Relaxed surfaces of Na2W2O7 (Cmce)

Miller indices refer to the conventional cell with roughly a = 7.2 Å, b = 11.9 Å, c = 14.7 Å. A slab's termination, or an adsorbate's site, needn't be the most stable one. Unless it was free, the lattice is the bulk crystal's, which may come from another functional.

A (011) slab (24 Na, 84 O and 24 W atoms), relaxed in r2SCAN:
132
Lattice="7.2141 0 0 0 18.9263 0 0 0 30.695" pbc="T T F"
O 0 6.391 7.401
O 1.532 9.552 7.473
O 5.682 9.552 7.473
O 3.607 16.575 7.692
Na 3.607 12.462 7.966
W 0 6.63 9.093
W 1.786 9.714 9.144
W 5.428 9.714 9.144
O 3.607 9.133 9.289
O 2.09 11.45 9.3
O 5.124 11.45 9.3
W 3.607 16.032 9.322
O 3.607 14.24 9.387
O 1.484 7.573 9.585
O 5.73 7.573 9.585
O 0 9.74 9.838
O 0 5.029 9.877
O 2.174 16.688 10.208
O 5.04 16.688 10.208
Na 3.607 7.235 10.686
Na 1.948 13.159 10.817
Na 5.266 13.159 10.817
Na 1.608 3.887 10.95
Na 5.607 3.887 10.95
Na 3.607 0.364 11.252
O 0 2.386 11.508
O 2.156 9.622 11.543
O 5.058 9.622 11.543
O 3.607 2.723 11.8
O 0 16.505 11.754
O 1.474 18.825 11.844
O 5.74 18.825 11.844
O 2.203 5.745 12.117
O 5.011 5.745 12.117
O 3.607 12.124 12.067
O 0 12.73 12.15
Na 0 9.039 12.25
W 0 0.806 12.296
W 3.607 10.357 12.291
W 1.805 16.594 12.324
W 5.409 16.594 12.324
O 2.16 14.892 12.393
O 5.054 14.892 12.393
O 3.607 17.263 12.359
W 3.607 2.849 13.59
O 0 5.333 13.777
W 1.805 5.997 13.801
W 5.409 5.997 13.801
O 1.449 7.69 13.829
O 5.765 7.69 13.829
Na 3.607 13.643 13.814
W 0 12.361 13.864
O 0 1.042 14.044
O 3.607 10.063 14.021
O 1.465 16.988 14
O 5.75 16.988 14
O 2.145 3.75 14.112
O 5.069 3.75 14.112
O 0 10.608 14.062
O 3.607 1.225 14.243
O 3.607 6.018 14.461
O 1.441 13.055 14.704
O 5.773 13.055 14.704
Na 0 3.065 15.18
Na 1.809 0 15.347
Na 5.405 0 15.347
Na 1.79 9.463 15.347
Na 5.424 9.463 15.347
Na 0 15.861 15.515
O 1.441 5.871 15.991
O 5.773 5.871 15.991
O 3.607 12.908 16.234
O 3.607 17.701 16.452
O 0 8.318 16.633
O 2.145 15.177 16.583
O 5.069 15.177 16.583
O 1.465 1.938 16.695
O 5.75 1.938 16.695
O 3.607 8.863 16.674
O 0 17.884 16.651
W 0 6.566 16.831
Na 3.607 5.283 16.881
O 1.449 11.236 16.866
O 5.765 11.236 16.866
W 1.805 12.929 16.894
W 5.409 12.929 16.894
O 0 13.593 16.918
W 3.607 16.078 17.104
O 3.607 1.664 18.336
O 2.16 4.034 18.302
O 5.054 4.034 18.302
W 1.805 2.332 18.371
W 5.409 2.332 18.371
W 3.607 8.569 18.404
Na 0 9.888 18.445
W 0 18.121 18.399
O 0 6.197 18.545
O 3.607 6.803 18.628
O 2.203 13.181 18.578
O 5.011 13.181 18.578
O 1.474 0.101 18.851
O 5.74 0.101 18.851
O 0 2.421 18.941
O 3.607 16.203 18.895
O 2.156 9.305 19.152
O 5.058 9.305 19.152
O 0 16.54 19.187
Na 3.607 18.562 19.443
Na 1.608 15.039 19.745
Na 5.607 15.039 19.745
Na 1.948 5.768 19.878
Na 5.266 5.768 19.878
Na 3.607 11.691 20.009
O 2.174 2.238 20.487
O 5.04 2.238 20.487
O 0 13.898 20.818
O 0 9.186 20.857
O 1.484 11.354 21.11
O 5.73 11.354 21.11
O 3.607 4.686 21.308
W 3.607 2.894 21.373
O 2.09 7.477 21.395
O 5.124 7.477 21.395
O 3.607 9.793 21.406
W 1.786 9.213 21.551
W 5.428 9.213 21.551
W 0 12.296 21.602
Na 3.607 6.464 22.729
O 3.607 2.351 23.003
O 1.532 9.374 23.222
O 5.682 9.374 23.222
O 0 12.535 23.294

A (112) slab (24 Na, 84 O and 24 W atoms), relaxed in r2SCAN:
132
Lattice="6.9488 0 0 -0.5408 19.2143 0 0 0 28.8261" pbc="T T F"
O 2.882 2.335 6.626
O 3.329 11.658 7.329
O 6.052 11.434 7.909
Na 6.485 13.938 7.979
W 3.513 2.445 8.207
O 5.363 7.067 8.214
Na 1.361 10.682 8.215
O 4.835 3.804 8.388
O 1.496 17.37 8.39
O 3.686 9.459 8.614
O 1.702 14.213 8.553
O 4.355 0.918 8.708
W 4.457 11.602 8.657
Na 0.562 7.056 8.861
Na 3.47 16.104 8.876
O 5.958 16.043 9.042
O 4.571 13.343 9.101
W 4.132 7.826 9.202
O 2.239 2.798 9.339
O 2.74 6.736 9.288
O 6.126 18.966 9.261
W 0.094 17.401 9.413
O 0.29 9.164 9.664
O 0.236 5.014 9.911
W 5.814 3.949 9.992
O 2.658 11.796 10.026
W 2.124 13.553 10.135
O 6.321 2.306 10.407
W 5.058 0.29 10.519
O 5.15 10.769 10.455
O 3.715 17.976 10.46
Na 2.369 4.957 10.841
O 4.825 8.072 10.852
Na 5.46 14.487 11.023
O 3.158 14.756 10.954
W 6.404 9.616 11.144
O 0.623 13.553 11.051
O 0.645 17.344 11.13
O 4.73 4.515 11.248
O 3.919 1.309 11.384
Na 1.483 1.435 11.376
O 0.596 10.68 11.915
O 5.744 19.171 11.88
Na 3.051 10.548 12.026
O 0.113 7.983 12.155
Na 2.758 16.568 12.225
O 5.224 16.501 12.375
O 2.514 6.611 12.461
O 1.811 3.386 12.641
Na 4.954 6.509 12.665
O 5.165 9.797 12.998
W 6.378 17.648 12.979
O 5.22 13.455 13.061
Na 4.148 2.922 13.196
Na 0.42 12.591 13.264
O 1.081 19.159 13.321
W 1.363 7.495 13.441
O 0.084 5.56 13.506
O 2.162 9.014 13.693
O 2.756 12.198 13.744
O 0.74 16.503 13.674
W 0.711 3.932 13.925
O 6.342 2.784 14.04
W 3.851 13.531 14.14
O 2.975 15.114 14.052
O 3.983 4.998 14.363
O 5.629 18.174 14.463
W 5.761 9.641 14.686
O 3.811 1.174 14.786
O 6.637 8.058 14.774
W 2.493 0.025 14.901
O -0.093 10.973 15.082
O 0.501 14.157 15.133
O 1.923 6.668 15.152
O 2.579 17.611 15.321
W 1.301 15.677 15.385
O 1.582 4.013 15.505
Na 6.004 1.035 15.631
Na 2.243 10.581 15.562
W 3.233 5.524 15.847
O 4.392 9.717 15.765
O 4.447 13.375 15.828
O 1.393 0.571 16.185
Na 4.658 16.663 16.161
O 0.149 16.56 16.365
O 4.388 6.67 16.451
Na -0.095 6.604 16.601
O 2.55 15.188 16.671
Na 6.561 12.624 16.8
O 3.868 4.001 16.946
O 2.067 12.492 16.912
O 6.234 2.649 17.442
Na 1.721 2.522 17.45
O 4.882 18.657 17.578
O 2.018 5.828 17.696
W 3.208 13.556 17.682
Na 4.151 8.685 17.803
O 2.04 9.619 17.775
O 6.454 8.416 17.872
O 4.787 15.1 17.974
Na 0.294 18.215 17.985
W 5.095 3.667 18.307
O 3.832 1.652 18.419
O 5.897 5.196 18.366
O 4.462 12.403 18.371
W 0.539 9.619 18.691
W 4.339 0.009 18.834
O 0.005 11.376 18.8
O 2.427 18.157 18.915
O 2.373 14.008 19.163
W 2.569 5.77 19.413
O 0.965 1.159 19.487
O -0.076 16.436 19.538
O 3.486 4.206 19.565
W 5.48 15.346 19.624
O 5.04 9.828 19.726
O 3.654 7.128 19.784
Na 6.142 7.068 19.95
Na 2.101 16.115 19.965
O 5.798 3.039 20.119
W 5.155 11.57 20.17
O 5.926 13.713 20.212
O 0.961 8.959 20.273
O 5.318 0.154 20.438
O 1.167 5.802 20.436
W 6.64 1.512 20.619
Na 1.303 12.49 20.611
O 4.249 16.105 20.612
Na 3.127 9.233 20.847
O 3.56 11.738 20.917
O 6.283 11.513 21.497
O 0.322 1.622 22.2

A (001) slab (8 Na, 28 O and 8 W atoms), relaxed in r2SCAN:
44
Lattice="6.9488 0 0 -3.204 6.166 0 0 0 29.5546" pbc="T T F"
O -1.768 5.601 7.378
Na 1.13 1.685 7.685
O 0.427 3.81 7.74
W -0.815 4.731 8.562
O -1.823 3.583 9.549
O -0.146 5.996 9.681
O 0.577 1.307 9.856
O 2.748 5.077 9.9
Na 5.105 1.115 9.984
O 3.037 2.336 10.581
W 1.762 1 11.108
W 3.603 4.121 11.053
O -1.988 5.387 11.546
O 3.47 0.389 12.436
O 5.025 2.827 12.379
O 1.064 1.846 12.455
Na 0.126 4.131 12.506
O 2.581 4.288 12.459
W 4.389 1.549 13.476
O 5.703 0.735 14.293
O 3.331 2.238 14.716
Na 0.937 1.557 14.789
O 0.414 3.928 14.839
Na 2.807 4.609 14.765
O -1.958 5.431 15.261
W -0.645 4.617 16.079
Na 3.618 2.035 17.049
O 1.164 1.878 17.095
O 2.681 4.32 17.099
O 0.275 5.777 17.119
O -1.28 3.339 17.175
O 5.732 0.779 18.009
W 1.983 5.166 18.447
W 0.142 2.045 18.501
O 0.708 3.83 18.973
Na -1.36 5.051 19.571
O 0.997 1.089 19.654
O 3.168 4.859 19.699
O 3.891 0.17 19.874
O 5.568 2.583 20.006
W 4.559 1.435 20.993
O 3.318 2.356 21.815
Na 2.615 4.481 21.869
O 5.512 0.565 22.177

A (131) slab (32 Na, 112 O and 32 W atoms), relaxed in r2SCAN:
176
Lattice="12.3439 0 0 6.0197 15.1379 0 0 0 29.4116" pbc="T T F"
O 7.48 15.09 7.106
O 4.355 10.369 7.529
Na 6.094 1.854 7.564
Na 3.543 8.133 7.639
O 11.288 9.189 7.613
O 4.548 3.327 7.654
O 3.743 5.963 7.799
O 5.516 13.135 8.09
O 1.949 3.897 8.317
W 7.028 14.233 8.506
W 3.587 4.424 8.633
W 5.07 11.409 8.715
O 7.336 3.045 8.986
O 9.184 10.674 8.952
O 8.425 13.24 9.029
W 10.579 9.507 9.141
O 5.175 0.597 9.216
O 12.419 6.182 9.24
O 6.645 10.719 9.214
Na 10.197 5.828 9.268
O 14.458 8.244 9.343
O 0.578 0.273 9.748
Na 10.66 13.579 9.753
O 7.89 5.542 9.906
O 9.942 8.025 9.869
Na 13.349 2.743 10.041
O 5.255 4.58 9.992
W 13.793 6.788 10.141
O 16.315 11.535 10.053
O 3.349 2.638 10.251
W 6.98 4.091 10.324
O 11.764 10.329 10.255
O 2.722 5.504 10.379
Na 14.187 10.158 10.509
W 8.114 11.443 10.513
Na 7.646 7.744 10.6
Na 10.73 0.468 10.681
W 4.616 1.466 10.659
O 14.689 14.657 10.737
O 11.071 2.678 10.937
O 5.405 8.292 10.996
O 12.407 12.824 11.145
O 9.749 11.99 11.214
O 6.94 12.598 11.166
O 5.985 2.369 11.413
O 8.442 3.338 11.519
O 10.432 5.254 11.476
O 7.912 10.032 11.482
O 3.96 0.197 11.707
O 13.195 7.333 11.714
W 13.814 13.693 11.901
W 10.178 3.652 12.096
Na 7.629 14.925 12.112
Na 4.096 4.995 12.205
Na 10.883 7.44 12.175
W 11.305 11.174 12.225
O 15.575 9.765 12.313
O 1.192 2.117 12.409
O 6.535 5.042 12.371
W 4.619 8.628 12.517
O 13.054 10.602 12.622
Na 5 12.364 12.62
O 14.947 12.491 12.608
O 10.425 9.747 12.673
O 17.583 14.735 12.739
O 8.432 7.212 12.764
O 13.208 14.72 13.204
O 9.744 1.757 13.339
Na 7.31 1.917 13.336
O 1.854 4.624 13.269
O 4.04 7.129 13.252
O 11.559 3.723 13.476
W 7.735 5.756 13.496
O 5.786 9.44 13.631
O 11.079 12.219 13.596
Na 8.214 9.324 13.727
W 13.355 3.193 13.772
O 9.039 4.544 13.813
Na 13.982 6.998 13.845
Na 10.805 14.566 13.819
W 14.463 10.764 13.966
W 10.914 0.597 14.061
O 8.522 14.012 14.13
O 5.075 1.706 14.36
O 11.7 7.327 14.378
O 16.243 11.133 14.514
O 6.43 12.054 14.516
O 4.434 4.327 14.62
O 14.238 9.236 14.752
O 12.243 1.508 14.855
O 2.429 2.43 14.858
O 6.972 6.236 14.995
O 13.598 11.857 15.013
O 16.17 14.688 15.241
W 7.758 12.966 15.31
W 4.209 2.799 15.407
Na 4.69 6.564 15.527
Na 10.459 4.239 15.645
O 9.633 9.02 15.56
W 5.317 10.37 15.6
Na 13.887 14.136 15.554
O 12.886 4.122 15.741
O 7.593 1.344 15.778
W 10.937 7.807 15.877
O 7.113 9.84 15.896
Na 11.362 11.647 16.037
O 8.928 11.806 16.033
O 14.631 6.434 16.119
O 4.474 8.939 16.103
O 11.482 13.981 16.17
O 10.24 6.351 16.608
O 7.107 13.966 16.631
O 8.247 3.816 16.701
O 3.724 1.073 16.765
Na 1.327 1.198 16.752
O 5.618 2.961 16.751
W 14.052 4.935 16.854
O 12.137 8.521 17.002
O 5.137 11.446 16.963
W 7.367 2.389 17.149
O 3.097 3.799 17.059
Na 7.788 6.122 17.199
Na 14.576 8.568 17.167
W 8.494 9.911 17.276
Na 17.063 13.775 17.261
W 10.876 15.008 17.472
O 5.475 6.228 17.659
O 14.713 13.367 17.664
O 10.76 3.532 17.892
O 8.241 8.309 17.896
O 10.23 10.225 17.854
O 12.687 11.195 17.96
O 6.265 0.739 18.228
O 11.733 0.967 18.211
O 8.923 1.574 18.161
O 13.267 5.272 18.376
O 7.601 10.885 18.435
O 10.002 14.046 18.636
W 14.056 12.097 18.713
Na 7.941 13.095 18.689
Na 11.026 5.82 18.773
W 10.558 2.122 18.862
Na 4.484 3.407 18.863
O 3.604 8.058 18.993
W 11.692 9.473 19.049
O 6.907 3.234 19.118
O 15.323 10.925 19.121
W 4.878 6.776 19.232
O 2.356 2.031 19.321
Na 5.323 10.819 19.331
O 13.417 8.984 19.38
O 8.729 5.538 19.504
O 10.782 8.022 19.467
O 5.749 13.293 19.622
Na 14.032 15.123 19.621
O 4.216 5.32 20.033
O 6.254 7.383 20.13
Na 8.475 7.735 20.104
O 12.026 2.847 20.161
W 8.091 4.057 20.232
O 13.499 12.967 20.157
O 10.246 0.324 20.347
O 9.487 2.891 20.422
O 11.335 10.519 20.387
W 1.257 2.156 20.658
W 15.084 9.139 20.74
W 17.664 14.468 20.866
O 4.379 9.665 21.055
O 0.811 0.429 21.283
O 14.926 7.6 21.574
Na 2.783 5.431 21.734
O 14.124 10.237 21.718
O 1.972 3.195 21.846
O 7.382 4.376 21.76
Na 12.578 11.71 21.808
O 17.214 13.609 22.265

A (101) slab (32 Na, 112 O and 32 W atoms), relaxed in r2SCAN:
176
Lattice="11.8784 0 0 0 16.4058 0 0 0 29.1805" pbc="T T F"
O 9.421 7.809 7.282
O 2.457 16.012 7.282
Na 5.824 0.719 8.284
Na 6.054 8.921 8.284
O 3.857 4.824 8.4
O 8.022 13.027 8.4
O 5.741 2.856 8.726
O 6.138 11.059 8.726
W 9.132 7.134 8.837
W 2.747 15.337 8.837
O 9.576 5.278 8.855
O 2.303 13.481 8.855
Na 2.048 6.074 9.014
Na 9.83 14.277 9.014
O 11.877 3.034 9.237
O 7.446 7.457 9.25
O 0.002 11.237 9.237
O 4.433 15.659 9.25
O 9.181 2.723 9.529
O 2.697 10.926 9.529
W 4.838 4.043 9.629
W 7.04 12.246 9.629
O 7.343 0.457 9.932
W 10.793 4.215 9.884
O 1.754 8.188 9.94
O 4.535 8.66 9.932
W 1.086 12.417 9.884
O 10.124 16.391 9.94
O 10.11 7.994 10.026
O 1.768 16.197 10.026
O 0.043 5.526 10.145
O 11.836 13.729 10.145
W 8.894 1.165 10.361
O 6.047 5.103 10.354
W 2.985 9.368 10.361
O 5.832 13.306 10.354
Na 1.753 1.959 10.706
Na 10.125 10.162 10.706
O 3.15 5.323 10.833
O 8.728 13.526 10.833
O 4.142 2.851 11.009
O 7.737 11.054 11.009
Na 5.998 7.279 11.209
Na 5.88 15.482 11.209
Na 0.081 7.475 11.421
Na 11.797 15.678 11.421
O 10.309 3.884 11.636
O 1.57 12.087 11.636
Na 7.773 4.415 11.953
Na 4.105 12.618 11.953
O 8.97 1.564 12.137
O 11.774 1.578 12.083
O 0.104 9.781 12.083
O 2.909 9.766 12.137
O 5.772 1.13 12.54
O 6.107 9.333 12.54
W 2.997 5.539 12.58
W 8.881 13.742 12.58
O 2.983 1.098 12.655
O 8.896 9.301 12.655
W 4.703 2.48 12.812
O 7.687 6.596 12.846
W 7.176 10.682 12.812
O 4.192 14.799 12.846
O 1.49 6.347 12.962
O 10.389 14.55 12.962
W 10.723 2.551 13.079
O 5.84 3.783 13.05
O 4.342 6.583 13.081
W 1.156 10.754 13.079
O 6.038 11.986 13.05
O 7.537 14.786 13.081
O 10.5 6.934 13.167
O 1.379 15.137 13.167
O 3.079 3.879 13.317
O 8.8 12.082 13.317
W 8.953 7.682 13.446
W 2.926 15.885 13.446
O 11.851 3.573 13.918
O 0.027 11.776 13.918
Na 7.835 0.486 13.971
O 9.055 3.704 13.956
Na 4.044 8.689 13.971
O 2.823 11.907 13.956
O 10.344 1.365 14.474
Na 5.961 5.8 14.511
O 1.535 9.568 14.474
Na 5.918 14.003 14.511
O 4.405 2.079 14.706
Na 11.857 5.847 14.67
O 7.474 10.282 14.706
Na 0.021 14.05 14.67
Na 1.895 2.959 15.209
O 8.763 7.944 15.225
Na 9.983 11.161 15.209
O 3.116 16.147 15.225
O 5.966 8.074 15.263
O 5.912 16.277 15.263
W 8.865 3.965 15.734
W 3.014 12.168 15.734
O 2.861 7.768 15.864
O 9.018 15.971 15.864
O 7.318 4.713 16.013
O 4.561 12.916 16.013
W 4.783 0.894 16.101
O 1.598 5.064 16.099
O 0.099 7.865 16.13
W 7.095 9.097 16.101
O 10.281 13.267 16.099
O 11.779 16.068 16.13
O 4.449 5.301 16.218
O 7.429 13.504 16.218
O 10.131 5.051 16.334
O 1.747 13.254 16.334
W 10.642 0.965 16.368
W 1.236 9.168 16.368
O 8.922 2.346 16.526
O 2.957 10.549 16.526
O 11.711 2.314 16.641
W 2.942 6.109 16.6
O 0.167 10.517 16.641
W 8.937 14.312 16.6
O 3.031 1.881 17.043
O 8.848 10.084 17.043
O 5.835 1.867 17.098
O 6.044 10.07 17.098
Na 10.045 7.233 17.227
Na 1.834 15.436 17.227
O 7.509 7.764 17.545
O 4.37 15.967 17.545
Na 5.858 4.172 17.759
Na 6.02 12.375 17.759
Na 11.82 4.368 17.972
Na 0.059 12.571 17.972
O 10.081 0.593 18.172
O 1.798 8.796 18.172
O 2.789 6.324 18.347
O 9.089 14.527 18.347
Na 7.693 1.485 18.474
Na 4.186 9.688 18.474
W 2.954 2.279 18.82
O 11.771 6.544 18.826
W 8.924 10.482 18.82
O 0.107 14.747 18.826
O 5.897 6.121 19.036
O 5.982 14.324 19.036
O 1.404 2.988 19.248
O 4.185 3.46 19.24
O 7.707 3.653 19.155
O 10.475 11.191 19.248
O 7.693 11.662 19.24
O 4.171 11.856 19.155
W 7.025 7.433 19.296
W 4.853 15.636 19.296
W 1.101 7.604 19.552
W 10.778 15.807 19.552
O 3.242 0.721 19.652
O 8.636 8.924 19.652
O 5.938 0.411 19.943
O 10.372 4.191 19.931
O 5.941 8.614 19.943
O 1.506 12.394 19.931
Na 3.891 5.574 20.166
Na 7.987 13.777 20.166
W 8.686 4.514 20.343
O 8.242 6.369 20.325
W 3.193 12.717 20.343
O 3.637 14.572 20.325
O 11.68 0.588 20.454
O 0.199 8.791 20.454
O 2.083 6.824 20.781
O 9.796 15.027 20.781
Na 11.764 2.726 20.896
Na 0.115 10.929 20.896
O 8.396 3.839 21.898
O 3.482 12.042 21.898

A (130) slab (24 Na, 84 O and 24 W atoms), relaxed in r2SCAN with the first 80 atoms held:
132
Lattice="12.3439 0 0 0 14.7346 0 0 0 29.6147" pbc="T T F"
O 3.96 7.398 11.619
O 6.381 12.444 11.665
O 3.881 11.512 11.763
O 1.304 2.375 11.988
O 1.25 12.36 12.086
Na 1.571 0 12.199
W 7.767 6.118 12.179
Na 1.591 7.367 12.209
W 7.739 13.485 12.229
O 1.912 4.992 12.322
O 1.858 9.742 12.42
O 11.625 4.144 12.645
O 11.641 7.784 12.617
O 9.125 5.076 12.743
O 11.546 0.031 12.79
Na 7.298 2.288 13.033
W 5.243 11.051 13.029
O 9.723 2.291 13.071
W 1.081 3.684 13.115
O 8.945 12.444 13.072
Na 11.37 12.446 13.111
O 9.543 9.658 13.4
O 7.122 14.703 13.354
O 7.027 6.951 13.527
O 7.043 10.59 13.498
O 4.466 4.992 13.724
O 4.412 9.742 13.822
Na 4.753 0 13.945
W 10.929 1.249 13.915
Na 4.733 7.367 13.934
W 10.901 8.617 13.965
O 5.074 2.375 14.057
O 5.02 12.36 14.155
O 2.444 3.223 14.381
O 2.459 14.318 14.352
O 12.287 2.291 14.479
O 2.364 7.336 14.525
O 0.541 5.076 14.807
Na 10.46 5.079 14.768
Na 2.188 9.656 14.847
O 12.107 9.658 14.808
W 8.405 11.051 14.765
W 4.243 3.684 14.85
O 10.284 7.398 15.09
O 0.361 12.444 15.136
O 10.205 11.512 15.234
O 10.189 0.416 15.263
O 7.628 2.375 15.459
O 7.574 12.36 15.557
Na 7.896 0 15.67
W 1.747 6.118 15.65
Na 7.915 7.367 15.68
W 1.72 13.485 15.7
O 8.236 4.992 15.793
O 8.182 9.742 15.891
O 5.606 4.144 16.116
O 5.622 7.784 16.088
O 3.106 5.076 16.214
O 5.527 0.031 16.261
Na 1.278 2.288 16.504
O 3.704 2.291 16.543
W 11.567 11.051 16.5
O 2.925 12.444 16.543
W 7.405 3.684 16.586
Na 5.35 12.446 16.582
O 1.102 14.703 16.825
O 3.523 9.658 16.871
O 1.007 6.951 16.998
O 1.023 10.59 16.969
O 10.79 4.992 17.195
O 10.737 9.742 17.293
Na 11.077 0 17.416
W 4.909 1.249 17.386
Na 11.058 7.367 17.405
W 4.882 8.617 17.436
O 11.398 2.375 17.528
O 11.344 12.36 17.626
O 6.268 2.291 17.95
O 8.768 3.223 17.852
O 8.689 7.336 17.996
O 1.836 13.875 7.159
O 11.932 12.182 8.216
W 1.102 13.293 8.587
O 5.172 7.92 9.095
O 10.114 9.862 9.387
O 2.241 12.279 9.502
O 0.642 14.67 9.602
W 11.309 11.093 9.652
Na 0.679 2.257 9.801
O 3.075 9.7 10.004
O 10.415 5.037 10.212
O 0.436 10.317 10.289
Na 10.486 7.238 10.421
O 11.029 2.356 10.548
W 4.504 8.666 10.486
Na 10.617 0.166 10.618
O 10.747 12.212 10.846
O 8.499 14.276 10.877
O 8.453 3.175 10.967
O 8.412 7.403 11.117
W 10.089 3.689 11.295
O 5.739 9.694 11.329
W 2.144 11.038 11.314
O 6.486 5.208 11.392
Na 4.284 5.191 11.492
Na 8.024 9.561 11.523
Na 4.625 5.174 18.092
Na 8.364 9.544 18.123
O 6.162 9.527 18.223
W 10.504 3.696 18.301
O 6.91 5.04 18.285
W 2.559 11.045 18.32
O 4.236 7.332 18.498
O 4.195 11.56 18.648
O 4.149 0.458 18.738
O 1.902 2.522 18.768
Na 2.031 14.569 18.997
W 8.144 6.068 19.129
O 1.619 12.378 19.066
Na 2.163 7.496 19.193
O 12.212 4.418 19.325
O 2.234 9.698 19.403
O 9.573 5.034 19.611
Na 11.97 12.477 19.814
O 12.007 0.065 20.013
W 1.339 3.641 19.962
O 10.407 2.456 20.113
O 2.534 4.872 20.228
O 7.476 6.815 20.52
W 11.546 1.441 21.028
O 0.717 2.553 21.398
O 10.812 0.86 22.456

A (111) slab (16 Na, 56 O and 16 W atoms), relaxed in r2SCAN with the first 42 atoms held:
88
Lattice="6.9488 0 0 3.204 15.9727 0 0 0 27.8065" pbc="T T F"
O 2.136 7.706 11.264
O 7.116 15.67 11.318
W 1.38 6.165 11.557
O 6.863 10.006 11.841
O 4.469 12.555 11.765
O 1.787 2.077 11.865
O 9.557 14.489 11.944
W 5.766 8.625 11.985
O 7.016 4.419 12.123
Na 4.134 1.789 12.473
Na 2.262 9.775 12.473
O 6.662 7.213 12.66
W 0.69 2.943 12.95
Na 6.55 12.072 12.912
O 4.452 9.085 13.043
O 4.008 4.102 13.098
O 8.989 12.066 13.152
O 6.325 1.867 13.365
O 1.928 5.904 13.374
W 3.155 13.378 13.406
O 4.823 14.899 13.378
O 3.828 0.513 14.442
O 1.585 3.454 14.429
W 3.252 4.975 14.401
O 4.48 12.449 14.432
O 4.368 6.287 14.655
O 9.349 14.251 14.708
O 1.956 9.268 14.763
Na 6.807 6.281 14.894
W 5.718 15.41 14.857
O 6.695 11.14 15.146
Na 6.018 0.591 15.334
Na 4.146 8.578 15.334
O 6.341 13.934 15.684
W 7.59 9.728 15.821
O 1.417 0.303 15.941
O 3.8 3.864 15.862
O 1.939 5.798 16.042
O 6.493 8.347 15.965
W 5.028 12.188 16.25
O 6.24 2.683 16.489
O 4.272 10.647 16.542
O 5.522 2.14 7.364
O 7.7 6.191 7.472
O 5.153 7.303 7.886
W 6.774 7.174 8.54
O 7.654 8.715 8.654
W 5.676 1.539 8.954
Na 3.253 8.407 8.978
O 8.369 15.687 9.012
O 5.183 11.706 9.08
O 0.414 1.617 9.481
O 2.966 13.629 9.547
Na 7.291 10.749 9.582
Na 2.261 3.05 9.69
O 4.651 2.526 10.045
W 3.854 12.136 10.107
O 6.983 6.165 10.195
O 2.736 10.774 10.2
O 5.127 8.243 10.388
O 7.365 13.113 10.476
W 8.278 14.571 10.559
O 2.526 5.059 10.809
Na 4.959 4.851 10.985
Na 4.746 15.844 11.2
Na 1.662 2.509 16.606
Na 8.398 13.502 16.822
O 3.882 13.294 16.997
W 5.079 3.782 17.248
O 5.992 5.24 17.33
O 8.23 10.11 17.418
O 3.672 7.579 17.606
O 6.374 12.188 17.612
W 2.554 6.217 17.699
O 8.706 15.827 17.761
Na 4.147 15.303 18.116
Na 6.065 7.604 18.225
O 2.79 0.764 18.325
O 3.442 4.724 18.259
O 8.173 6.647 18.726
O 4.987 2.666 18.794
Na 3.155 9.946 18.828
W 4.477 0.841 18.852
O 5.702 9.638 19.152
W 6.582 11.179 19.266
O 8.203 11.05 19.92
O 5.656 12.162 20.334
O 4.63 0.24 20.443

A (021) slab (16 Na, 56 O and 16 W atoms), relaxed in r2SCAN with the first 38 atoms held:
88
Lattice="7.2141 0 0 -3.607 15.8866 0 0 0 28.3253" pbc="T T F"
W 3.607 2.28 11.849
W -1.804 12.858 11.822
W 1.804 12.858 11.822
O 2.145 3.305 12.091
O 5.07 3.305 12.091
O -1.457 11.235 12.348
O 1.457 11.235 12.348
O 0 0.591 12.613
O 0 8.405 12.934
O 3.607 8.894 12.919
O 3.607 0.932 12.964
Na 0 2.879 13.141
O 1.462 5.889 13.132
O 5.752 5.889 13.132
O -2.15 13.663 13.327
O 2.15 13.663 13.327
W 0 6.795 13.669
Na 0 10.419 14.142
Na 1.793 0 14.163
Na 5.422 0 14.163
Na 3.607 5.467 14.184
W 3.607 9.091 14.656
O 1.457 2.224 14.999
O 5.757 2.224 14.999
O -2.145 9.998 15.193
O 2.145 9.998 15.193
Na 3.607 13.007 15.185
O 0 6.993 15.407
O 3.607 7.482 15.391
O 0 14.954 15.361
O 3.607 15.296 15.712
O 2.15 4.651 15.977
O 5.064 4.651 15.977
O -1.462 12.582 16.235
O 1.462 12.582 16.235
W 1.804 3.028 16.503
W 5.411 3.028 16.503
W 0 13.607 16.476
O 0 11.273 7.422
Na 0 7.751 9.049
W 0 11.401 9.148
Na 1.769 2.446 9.158
Na 5.445 2.446 9.158
O 2.095 4.546 9.539
O 5.119 4.546 9.539
O -1.432 12.333 9.708
O 1.432 12.333 9.708
O 0 1.326 9.788
O 0 9.754 9.874
Na 0 15.12 10.102
O 3.607 1.614 10.161
O -1.534 6.993 10.517
O 1.534 6.993 10.517
O -2.133 14.892 10.723
O 2.133 14.892 10.723
W 3.607 15.861 10.97
W 1.809 5.357 11.065
W 5.405 5.357 11.065
O 0 4.753 11.239
O 3.607 12.654 11.251
O 3.607 5.53 11.641
Na -1.727 9.14 11.593
Na 1.727 9.14 11.593
O 0 13.502 11.632
O 3.607 2.406 16.651
O 0 10.461 16.782
O 0 3.332 16.998
Na 1.979 6.813 16.983
Na 5.235 6.813 16.983
O 3.607 11.23 17.082
W 0 0.105 17.362
W -1.795 10.707 17.42
W 1.795 10.707 17.42
O 1.484 1.133 17.572
O 5.73 1.133 17.572
O 2.099 9.01 17.834
O 5.115 9.01 17.834
O 0 14.303 18.065
Na 3.607 0.656 18.394
O 2.176 3.658 18.546
O 5.038 3.658 18.546
O 3.607 14.717 18.502
O 3.607 6.249 18.58
O -1.529 11.415 18.938
O 1.529 11.415 18.938
W 3.607 4.543 19.187
Na 3.607 8.376 19.412
O 3.607 4.536 20.905
